Relaxed point defects in Y2Si2O7 (C2/m)

Each is one defect in a periodic cell, named by the atoms that it adds and removes. Nearby atoms may have rearranged, and its site needn't be the most stable one. Unless it was free, the lattice is the bulk crystal's, which may come from another functional.

One interstitial N atom (NO42Si12Y12, charge -3), relaxed in r2SCAN:
67
Lattice="1.9284 0 -9.2661 0.9642 -8.9924 -4.633 -10.3257 -4.4962 0.007" pbc="T T T"
O -6.189 -12.192 -12.861
O -2.521 -10.405 -12.904
O -0.005 -9.055 -12.591
Si -2.875 -9.139 -11.956
O -4.441 -9.328 -11.477
Si -6.028 -9.073 -11.17
Si 0.783 -9.129 -11.18
O -2.042 -9.055 -10.575
O 1.306 -4.557 -10.563
O -6.449 -10.382 -10.294
O 0.634 -7.752 -10.309
O -6.278 -7.704 -10.312
O -3.021 -5.655 -10.213
Y -1.512 -7.149 -9.56
Y 1.904 -2.777 -9.363
Y -4.92 -11.728 -9.254
Y -4.94 -6.176 -9.269
Y 1.889 -6.248 -9.251
O -3.492 -7.532 -8.288
O -6.988 -5.88 -8.252
O -0.153 -5.815 -8.286
O -0.136 -3.132 -8.315
O -6.895 -12.067 -8.214
O -3.702 -10.175 -8.244
O -7.831 -8.955 -7.954
O -1.01 -8.869 -7.942
O -4.469 -4.467 -7.853
Si -3.859 -8.816 -7.359
Si -7.355 -4.565 -7.353
Si -0.442 -4.461 -7.414
O 1.396 -8.597 -7.079
O -5.445 -8.684 -6.956
O -2.011 -4.476 -6.966
O 1.414 -0.285 -6.92
Si -7.013 -8.888 -6.551
Si -0.16 -8.792 -6.568
Si -3.572 -4.479 -6.499
O -3.051 -8.875 -5.957
O -6.517 -4.49 -5.957
O 0.437 -4.454 -6.048
O -7.256 -10.245 -5.675
O -7.366 -7.573 -5.655
O -0.531 -7.522 -5.626
O -3.879 -5.821 -5.609
O -3.848 -3.143 -5.601
O -0.551 -1.413 -5.616
Y 0.919 -6.156 -4.655
Y -5.948 -11.735 -4.591
Y -5.925 -6.199 -4.59
Y 0.934 -2.731 -4.642
Y -2.516 -7.153 -4.329
Y -2.496 -1.838 -4.266
O -0.99 -5.671 -3.697
O -4.697 -7.757 -3.562
O -8.047 -5.744 -3.576
O -0.863 -3.182 -3.566
O -8.673 -8.982 -3.343
O -5.327 -4.503 -3.332
Si -8.302 -4.381 -2.714
Si -1.637 -4.456 -2.635
O -2.98 -5.71 -2.345
N -2.969 -3.33 -2.283
Si -4.326 -4.421 -1.984
O -7.606 -4.471 -1.268
O -1.227 -1.167 -1.055
O -5.108 -3.156 -1.042
Y -3.443 -1.834 -0.362

One interstitial N atom (NO42Si12Y12, charge -1), loosely relaxed in r2SCAN:
67
Lattice="1.9284 0 -9.2661 0.9642 -8.9924 -4.633 -10.3257 -4.4962 0.007" pbc="T T T"
Y -3.963 -11.74 -13.698
O -2.544 -10.153 -12.992
O -6.056 -12.187 -12.813
O 0.031 -9.02 -12.557
Si -2.847 -8.912 -11.969
O -4.445 -8.832 -11.602
Si -6.018 -8.973 -11.163
Si 0.836 -9.026 -11.152
O -3.329 -11.272 -10.797
O -2.001 -8.877 -10.586
O 1.385 -4.494 -10.557
O -6.291 -10.315 -10.285
O -6.383 -7.654 -10.268
O 0.586 -7.668 -10.286
O -2.875 -5.841 -10.213
Y -4.864 -11.801 -9.262
Y -8.304 -10.755 -9.273
Y -4.939 -6.263 -9.282
Y -1.501 -1.732 -9.286
Y -8.396 -7.28 -9.204
Y -1.461 -7.239 -9.185
O -6.967 -12.161 -8.202
O -3.54 -7.687 -8.246
O -6.962 -5.877 -8.218
O 0.064 -5.898 -8.215
O -0.167 -3.222 -8.209
O -3.549 -10.361 -8.111
O -7.804 -9.013 -7.885
O -0.931 -8.994 -7.902
O -4.387 -4.579 -7.91
Si -3.838 -8.984 -7.3
Si -7.291 -4.556 -7.318
Si -0.379 -4.592 -7.346
O -1.965 -4.885 -7.043
O -5.41 -8.935 -6.852
O -8.874 -4.613 -6.925
Si -3.528 -4.746 -6.552
Si -6.996 -9 -6.474
Si -0.108 -9.002 -6.508
O -2.964 -8.963 -5.935
O -6.487 -4.564 -5.919
O 0.389 -4.504 -5.921
O -3.91 -6.083 -5.719
O -7.288 -10.343 -5.587
O -7.357 -7.665 -5.603
O -0.402 -7.663 -5.614
O -0.469 -1.364 -5.646
N -3.761 -3.47 -5.45
Y -2.561 -1.71 -4.679
Y -9.337 -10.735 -4.592
Y -2.438 -7.268 -4.572
Y -5.919 -6.262 -4.577
Y 0.932 -2.739 -4.581
O -1.066 -5.802 -3.572
O -1.07 -3.118 -3.551
O -4.44 -7.547 -3.534
O -7.953 -5.849 -3.526
O -8.794 -8.996 -3.282
O -5.393 -4.558 -3.213
Si -8.228 -4.487 -2.658
Si -1.381 -4.46 -2.685
O -9.815 -4.5 -2.258
O -2.958 -4.455 -2.249
Si -4.544 -4.502 -1.841
O -7.421 -4.463 -1.249
O -1.375 -1.347 -0.981
O -4.865 -3.175 -0.936

One interstitial N atom (NO42Si12Y12, charge +1), loosely relaxed in r2SCAN:
67
Lattice="1.9284 0 -9.2661 0.9642 -8.9924 -4.633 -10.3257 -4.4962 0.007" pbc="T T T"
O -5.963 -12.188 -12.901
O -2.611 -10.343 -12.846
O -0.124 -8.99 -12.617
Si -2.818 -9.003 -11.953
O 1.966 -8.635 -11.552
O -4.33 -8.948 -11.325
Si -5.989 -9.015 -11.177
Si 0.112 -8.942 -11.017
O -1.751 -9.005 -10.652
O 1.39 -4.517 -10.568
O -6.342 -10.366 -10.331
O -6.375 -7.679 -10.33
O -2.799 -5.811 -10.296
O 0.281 -7.54 -10.214
Y -4.889 -6.314 -9.466
Y -8.364 -7.282 -9.257
Y 1.916 -6.257 -9.282
Y -1.502 -1.764 -9.288
Y -4.94 -11.734 -9.234
Y -1.56 -7.164 -9.019
O -6.988 -12.176 -8.282
O -6.773 -5.968 -8.319
O -3.508 -10.354 -8.234
O -3.631 -7.689 -8.228
O -0.048 -5.832 -8.178
O -0.112 -3.148 -8.207
O -7.842 -9.013 -7.949
O -0.973 -9.016 -7.892
O -4.654 -4.516 -7.882
Si -6.761 -4.589 -7.46
Si -3.874 -9.038 -7.34
Si -0.45 -4.49 -7.348
O -2.097 -4.597 -7.166
O -5.442 -9.211 -6.937
N -8.448 -5.014 -6.79
Si -7.02 -9.049 -6.555
Si -3.629 -4.517 -6.571
Si -0.109 -9 -6.517
O -3.038 -8.994 -5.955
O -6.322 -4.513 -5.899
O 0.289 -4.487 -5.91
O -7.403 -10.381 -5.69
O -7.241 -7.701 -5.673
O -0.433 -7.652 -5.653
O -3.884 -5.857 -5.679
O -3.828 -3.172 -5.675
O -0.565 -1.337 -5.604
Y -5.909 -11.707 -4.726
Y -9.31 -7.21 -4.733
Y -2.468 -7.231 -4.667
Y -9.364 -10.737 -4.578
Y -5.886 -6.272 -4.575
Y -2.469 -1.857 -4.466
O -4.488 -7.658 -3.56
O -7.923 -5.857 -3.598
O -1.091 -5.825 -3.577
O -0.924 -3.143 -3.564
O -8.631 -8.993 -3.361
O -5.334 -4.5 -3.297
Si -8.252 -4.507 -2.741
Si -1.332 -4.471 -2.709
O -2.923 -4.279 -2.364
O -9.829 -4.505 -2.32
Si -4.488 -4.459 -1.92
O -7.405 -4.49 -1.359
O -4.857 -3.151 -1.014
O -1.377 -1.334 -0.982

One interstitial N atom (NO42Si12Y12, charge +3), loosely relaxed in r2SCAN:
67
Lattice="1.9284 0 -9.2661 0.9642 -8.9924 -4.633 -10.3257 -4.4962 0.007" pbc="T T T"
O -5.805 -12.112 -12.975
O -2.632 -10.367 -12.862
O 0.01 -9.003 -12.536
Si -2.888 -9.035 -11.978
O -7.905 -13.049 -11.283
O -4.375 -8.943 -11.321
Si -6.036 -9.062 -11.201
Si -0.141 -9.006 -10.941
O -1.828 -9.042 -10.654
O 1.34 -4.537 -10.543
O -6.434 -7.7 -10.398
O -6.383 -10.4 -10.343
O -2.827 -5.845 -10.331
O 0.299 -7.634 -10.205
Y -4.904 -6.411 -9.593
Y -8.38 -7.248 -9.307
Y -1.474 -1.754 -9.262
Y -4.971 -11.7 -9.223
Y 1.881 -6.238 -9.243
Y -1.564 -7.139 -8.98
O -6.809 -5.858 -8.359
O -6.988 -12.17 -8.273
O -3.568 -10.332 -8.216
O -3.665 -7.665 -8.216
O -0.066 -5.807 -8.163
O -0.079 -3.119 -8.198
O -7.803 -8.955 -8.015
O -0.997 -9.016 -7.919
O -4.625 -4.509 -7.861
Si -6.284 -4.497 -7.706
Si -3.889 -9.009 -7.304
Si -0.431 -4.451 -7.339
O -2.086 -4.531 -7.158
O -5.443 -9.185 -6.826
Si -7.053 -8.975 -6.592
Si -0.133 -9.007 -6.541
Si -3.573 -4.501 -6.518
N -8.334 -4.93 -6.151
O -6.56 -4.543 -6.06
O -3.025 -8.986 -5.937
O 0.288 -4.48 -5.898
O -7.461 -10.33 -5.784
O -0.452 -7.665 -5.671
O -7.312 -7.632 -5.71
O -3.887 -5.844 -5.666
O -3.9 -3.169 -5.656
O -0.604 -1.365 -5.582
Y -5.86 -11.557 -4.972
Y -9.347 -10.763 -4.652
Y -2.442 -7.26 -4.618
Y -5.883 -6.318 -4.59
Y 0.963 -2.768 -4.638
Y -2.499 -1.909 -4.366
O -4.508 -7.689 -3.564
O -1.019 -5.891 -3.561
O -7.922 -5.833 -3.628
O -0.946 -3.195 -3.534
O -8.647 -9.041 -3.392
O -5.379 -4.514 -3.339
Si -8.266 -4.502 -2.736
Si -1.332 -4.546 -2.705
O -2.946 -4.413 -2.477
O 0.483 -0.021 -2.332
Si -4.493 -4.503 -1.974
O -7.401 -4.497 -1.357
O -4.791 -3.166 -1.077
O -1.418 -1.354 -1.036

One interstitial N atom (NO42Si12Y12, charge -2, atomic moments summing to 0.7 μB), loosely relaxed in r2SCAN:
67
Lattice="1.9284 0 -9.2661 0.9642 -8.9924 -4.633 -10.3257 -4.4962 0.007" pbc="T T T"
O -6.119 -12.18 -12.868
O -2.528 -10.383 -12.915
O -0.01 -9.039 -12.582
Si -2.898 -9.101 -11.988
O -4.466 -9.274 -11.524
Si -6.052 -9.054 -11.176
Si 0.801 -9.083 -11.18
O -2.067 -9.038 -10.597
O 1.319 -4.534 -10.562
O -6.449 -10.373 -10.304
O -6.304 -7.697 -10.303
O 0.605 -7.725 -10.297
O -3.062 -5.762 -10.295
Y -1.523 -7.156 -9.508
Y -4.938 -11.718 -9.28
Y -4.953 -6.201 -9.269
Y 1.912 -2.769 -9.319
Y 1.895 -6.246 -9.239
O -3.493 -7.542 -8.272
O -0.16 -5.802 -8.292
O -0.124 -3.124 -8.287
O -6.896 -12.078 -8.226
O -3.699 -10.187 -8.236
O -6.989 -5.87 -8.242
O -7.825 -8.969 -7.938
O -0.999 -8.879 -7.949
O -4.459 -4.486 -7.867
Si -7.334 -4.543 -7.356
Si -0.443 -4.462 -7.398
Si -3.863 -8.826 -7.346
O 1.406 -8.604 -7.063
O -2.011 -4.463 -6.957
O -5.442 -8.677 -6.919
O 1.422 -0.203 -6.942
Si -0.152 -8.806 -6.569
Si -7.016 -8.896 -6.53
Si -3.576 -4.477 -6.504
O -3.038 -8.88 -5.953
O -6.509 -4.489 -5.955
O 0.431 -4.475 -6.029
O -7.235 -10.256 -5.653
O -7.403 -7.58 -5.643
O -0.532 -7.526 -5.643
O -3.88 -5.808 -5.601
O -3.868 -3.127 -5.625
O -0.529 -1.382 -5.623
Y 0.944 -6.19 -4.652
Y -5.914 -11.765 -4.604
Y -5.947 -6.201 -4.604
Y 0.897 -2.762 -4.627
Y -2.505 -7.16 -4.389
Y -2.52 -1.737 -4.422
O -1.075 -3.265 -3.684
O -4.672 -7.73 -3.592
O -8.066 -5.759 -3.583
O -0.951 -5.769 -3.62
O -8.74 -8.967 -3.33
O -5.309 -4.479 -3.345
Si -8.298 -4.391 -2.722
Si -1.606 -4.526 -2.623
O -2.98 -5.641 -2.335
N -2.932 -3.297 -2.217
Si -4.353 -4.496 -1.995
O -7.562 -4.469 -1.291
O -1.221 -1.171 -1.041
O -4.94 -3.265 -0.935
Y -3.414 -1.763 -0.261

One interstitial N atom (NO42Si12Y12, atomic moments summing to 0.8 μB), loosely relaxed in r2SCAN:
67
Lattice="1.9284 0 -9.2661 0.9642 -8.9924 -4.633 -10.3257 -4.4962 0.007" pbc="T T T"
Y -3.975 -11.749 -13.753
O -2.562 -10.209 -12.907
O -6.032 -12.177 -12.809
O 0.061 -9.028 -12.545
Si -2.86 -8.92 -11.944
O -4.452 -8.827 -11.557
Si -6.034 -8.966 -11.158
Si 0.853 -9.009 -11.133
O -3.407 -11.416 -10.806
O -2.02 -8.919 -10.554
O 1.399 -4.478 -10.559
O -6.299 -10.31 -10.273
O 0.544 -7.65 -10.288
O -6.419 -7.647 -10.276
O -2.901 -5.839 -10.267
Y -8.345 -10.743 -9.294
Y -4.957 -6.286 -9.323
Y -1.514 -1.738 -9.259
Y -4.998 -11.737 -9.151
Y -8.405 -7.265 -9.187
Y -1.483 -7.208 -9.197
O -7.002 -12.156 -8.197
O -3.552 -7.672 -8.23
O -6.963 -5.863 -8.188
O 0.076 -5.914 -8.221
O -0.181 -3.232 -8.201
O -3.538 -10.354 -8.142
O -4.381 -4.61 -7.965
O -7.828 -9.012 -7.891
O -0.941 -8.951 -7.875
Si -0.353 -4.61 -7.35
Si -3.844 -8.984 -7.301
Si -7.262 -4.531 -7.29
O -1.939 -4.971 -7.073
O -5.425 -8.994 -6.893
O -8.839 -4.552 -6.847
Si -3.498 -4.836 -6.654
Si -7.007 -9.009 -6.49
Si -0.116 -8.994 -6.479
O -2.994 -8.973 -5.921
O -6.416 -4.504 -5.9
O 0.387 -4.511 -5.917
O -3.919 -6.053 -5.698
N -3.581 -3.396 -5.661
O -7.298 -10.348 -5.596
O -7.333 -7.668 -5.611
O -0.408 -7.664 -5.583
O -0.45 -1.341 -5.612
Y -9.336 -10.739 -4.585
Y -2.438 -7.276 -4.551
Y -5.919 -6.264 -4.576
Y 0.954 -2.754 -4.597
Y -2.484 -1.651 -4.569
O -1.065 -5.799 -3.57
O -1.064 -3.114 -3.552
O -4.449 -7.572 -3.53
O -7.945 -5.839 -3.545
O -8.789 -8.999 -3.284
O -5.328 -4.498 -3.277
Si -8.256 -4.497 -2.663
Si -1.368 -4.459 -2.682
O -9.829 -4.522 -2.246
O -2.942 -4.455 -2.239
Si -4.531 -4.487 -1.861
O -7.414 -4.47 -1.279
O -4.868 -3.163 -0.964
O -1.401 -1.35 -0.979

One interstitial N atom (NO42Si12Y12, charge +2, atomic moments summing to 0.7 μB), loosely relaxed in r2SCAN:
67
Lattice="1.9284 0 -9.2661 0.9642 -8.9924 -4.633 -10.3257 -4.4962 0.007" pbc="T T T"
O -5.776 -12.168 -12.987
O -2.658 -10.352 -12.867
O -0.02 -9.01 -12.514
Si -2.902 -9.014 -11.989
O -7.902 -12.432 -11.294
O -4.389 -8.876 -11.343
Si -6.041 -9.032 -11.195
Si -0.187 -9.003 -10.919
O -1.873 -9.062 -10.648
O 1.351 -4.539 -10.535
O -6.454 -7.684 -10.386
O -6.336 -10.369 -10.326
O -2.783 -5.842 -10.316
O 0.181 -7.619 -10.18
Y -4.895 -6.409 -9.603
Y -4.967 -11.761 -9.269
Y 1.889 -6.304 -9.308
Y -8.359 -7.263 -9.242
Y -1.474 -1.765 -9.238
Y -1.579 -7.13 -8.915
O -6.981 -12.19 -8.278
O -6.73 -5.915 -8.348
O -3.575 -10.37 -8.213
O -3.695 -7.707 -8.212
O -0.007 -5.847 -8.151
O -0.086 -3.152 -8.173
O -7.803 -9.021 -8.014
O -1.004 -9.034 -7.887
O -4.593 -4.532 -7.893
Si -6.285 -4.543 -7.641
Si -3.905 -9.051 -7.299
Si -0.41 -4.503 -7.33
O -2.068 -4.648 -7.2
O -5.452 -9.241 -6.804
Si -7.065 -9.024 -6.585
N -8.557 -4.575 -6.555
Si -0.119 -9.027 -6.521
Si -3.558 -4.541 -6.549
O -6.405 -4.529 -6.026
O -3.027 -9.013 -5.936
O 0.279 -4.511 -5.875
O -7.479 -10.356 -5.744
O -7.327 -7.659 -5.736
O -3.863 -5.876 -5.679
O -3.812 -3.198 -5.676
O -0.44 -7.684 -5.648
O -0.64 -1.362 -5.569
Y -5.874 -11.6 -4.947
Y 0.968 -2.746 -4.679
Y -9.343 -10.793 -4.581
Y -2.454 -7.271 -4.61
Y -5.912 -6.292 -4.641
Y -2.503 -1.93 -4.348
O -4.51 -7.675 -3.581
O -7.916 -5.874 -3.616
O -1.06 -5.866 -3.561
O -0.913 -3.176 -3.524
O -8.668 -9.033 -3.38
O -5.356 -4.531 -3.325
Si -8.258 -4.529 -2.753
Si -1.325 -4.517 -2.696
O -2.934 -4.325 -2.46
O -9.837 -4.539 -2.334
Si -4.479 -4.498 -1.959
O -7.39 -4.513 -1.378
O -4.791 -3.175 -1.046
O -1.4 -1.366 -0.998
